Relaxed point defects in PdTe2Cs2 (Immm)

Each is one defect in a periodic cell, named by the atoms that it adds and removes. Nearby atoms may have rearranged, and its site needn't be the most stable one. Unless it was free, the lattice is the bulk crystal's, which may come from another functional.

One interstitial H atom (Cs20HPd10Te20, charge +1), loosely relaxed in r2SCAN+rVV10:
51
Lattice="-5.5855 -4.156 -10.1678 5.5855 12.4679 -2.0336 11.1709 0 -8.1342" pbc="T T T"
Te 5.616 2.405 -16.259
Cs 9.001 4.135 -16.253
Te 5.594 5.836 -16.255
Pd 11.158 8.288 -16.286
Te 5.571 -2.387 -16.171
Te 11.208 6.586 -14.264
Cs 3.477 8.329 -14.266
Te 11.198 10.022 -14.279
Cs 3.368 0.077 -14.18
Cs 7.844 0.077 -14.209
Pd 5.602 4.12 -14.218
Cs 7.785 8.298 -14.206
Pd 0.012 0.001 -12.193
Te 5.627 2.415 -12.168
Cs 2.226 4.096 -12.193
Cs 8.985 4.178 -12.211
Te 5.585 5.859 -12.201
Pd 11.204 8.302 -12.229
Te 0.013 -1.722 -10.153
Cs -3.35 0.043 -10.197
Cs 7.763 -0.031 -10.163
Te 0.031 1.71 -10.151
Te 11.191 1.719 -10.188
Pd 5.613 4.15 -10.151
Te -0.002 6.546 -10.179
Te 11.19 6.584 -10.194
Cs 3.439 8.27 -10.156
Cs 7.79 8.301 -10.166
Cs 14.572 8.271 -10.156
Te 11.185 10 -10.18
Cs 3.421 -0.017 -10.147
Pd 0.03 -0.009 -8.12
Pd 11.148 0.019 -8.143
Te 5.659 2.428 -8.112
Cs 2.241 4.118 -8.139
Cs 8.984 4.228 -8.136
Te 5.591 5.884 -8.126
Pd 11.194 8.282 -8.135
H 10.142 1.084 -7.383
Te 0.014 -1.737 -6.083
Cs 3.426 -0.01 -6.107
Te 0.047 1.719 -6.09
Pd 5.617 4.163 -6.092
Cs 3.429 8.315 -6.074
Cs 7.807 8.289 -6.095
Cs 7.707 -0.077 -6.034
Pd 0.037 -0.009 -4.072
Te 5.622 2.439 -4.062
Cs 2.225 4.152 -4.09
Te 5.581 5.887 -4.061
Te 5.641 10.777 -4.042

One interstitial H atom (Cs20HPd10Te20, charge -1), relaxed in r2SCAN+rVV10:
51
Lattice="-5.5855 -4.156 -10.1678 5.5855 12.4679 -2.0336 11.1709 0 -8.1342" pbc="T T T"
Pd 5.583 -4.116 -18.243
Cs 9.041 4.103 -16.314
Te 5.568 -2.373 -16.226
Te 5.664 2.443 -16.243
Te 5.605 5.899 -16.249
Pd 11.143 8.364 -16.225
Cs 7.837 -0.072 -14.205
Cs 3.372 0.025 -14.189
Pd 5.643 4.176 -14.218
Te 11.097 6.595 -14.221
Cs 3.395 8.347 -14.197
Cs 7.744 8.353 -14.201
Te 11.116 10.08 -14.176
Pd -0.025 0.028 -12.282
Cs 2.308 4.405 -12.319
Te 5.605 2.428 -12.208
Cs 9.008 4.134 -12.195
Te 5.684 5.903 -12.175
Pd 11.072 8.324 -12.174
Te -0.04 2.157 -10.769
Cs 14.383 8.598 -10.295
Te -0.029 -1.675 -10.167
Cs 7.755 0.022 -10.162
Pd 5.584 4.143 -10.168
Te 10.994 10.072 -10.161
Cs -3.267 0.144 -10.136
Cs 3.191 0.165 -10.135
Te 11.169 1.794 -10.088
Te 0.026 6.631 -10.116
Te 11.103 6.609 -10.137
Cs 3.424 8.429 -10.127
Cs 7.654 8.39 -10.117
H -0.027 0.919 -8.943
Te 5.55 2.392 -8.152
Cs 2.115 4.05 -8.189
Cs 8.933 4.188 -8.089
Te 5.498 5.871 -8.145
Pd 11.133 8.337 -8.115
Pd -0.034 -0.279 -7.89
Te 5.571 10.507 -7.762
Cs 7.763 0.001 -6.108
Te -0.018 1.695 -6.055
Pd 5.547 4.135 -6.118
Cs 3.298 -0.047 -6.047
Cs 3.291 8.189 -6.034
Cs 7.844 8.172 -6.048
Te 5.58 2.393 -4.083
Cs 2.175 4.155 -4.055
Te 5.561 5.887 -4.114
Pd -0.015 0.033 -3.964
Te 5.578 10.794 -4.011

One interstitial H atom (Cs20HPd10Te20, atomic moments summing to 0.7 μB), loosely relaxed in r2SCAN+rVV10:
51
Lattice="-5.5855 -4.156 -10.1678 5.5855 12.4679 -2.0336 11.1709 0 -8.1342" pbc="T T T"
H 5.099 -3.061 -17.46
Cs 9.012 4.144 -16.284
Te 5.617 5.853 -16.253
Te 5.631 2.399 -16.227
Pd 11.158 8.293 -16.192
Te 5.548 -2.195 -15.832
Cs 3.397 8.292 -14.269
Cs 7.786 8.298 -14.251
Pd 5.603 4.137 -14.209
Te 11.177 6.537 -14.208
Te 11.175 10.014 -14.171
Cs 3.282 0.193 -14.058
Cs 7.908 0.157 -14.089
Pd -0.023 0 -12.236
Cs 2.173 4.192 -12.235
Cs 8.982 4.159 -12.193
Te 5.571 5.885 -12.196
Pd 11.185 8.26 -12.161
Te 5.589 2.435 -12.148
Te 0.011 -1.73 -10.206
Te 0.007 1.73 -10.221
Te 11.161 1.683 -10.231
Pd 5.601 4.167 -10.154
Te -0.011 6.597 -10.155
Cs 7.795 8.278 -10.212
Cs 14.574 8.338 -10.196
Cs 3.33 8.353 -10.201
Cs 7.797 -0.072 -10.127
Cs -3.386 -0.045 -10.126
Cs 3.397 -0.01 -10.099
Te 11.184 6.534 -10.119
Te 11.173 9.997 -10.135
Pd 0.034 0.006 -8.186
Cs 2.224 4.152 -8.176
Te 5.626 2.43 -8.13
Cs 9.011 4.11 -8.072
Te 5.607 5.897 -8.149
Pd 11.193 8.272 -8.102
Te 0.036 -1.736 -6.174
Te 0.088 1.735 -6.151
Cs 7.837 8.241 -6.181
Cs 3.375 8.267 -6.179
Cs 3.444 -0.021 -6.086
Cs 7.818 0.013 -6.089
Pd 5.585 4.169 -6.113
Te 5.619 10.616 -4.262
Pd 0.051 -0.025 -4.149
Te 5.596 2.43 -4.093
Cs 2.187 4.123 -4.053
Te 5.504 5.901 -4.093
Pd 5.549 12.323 -2.194
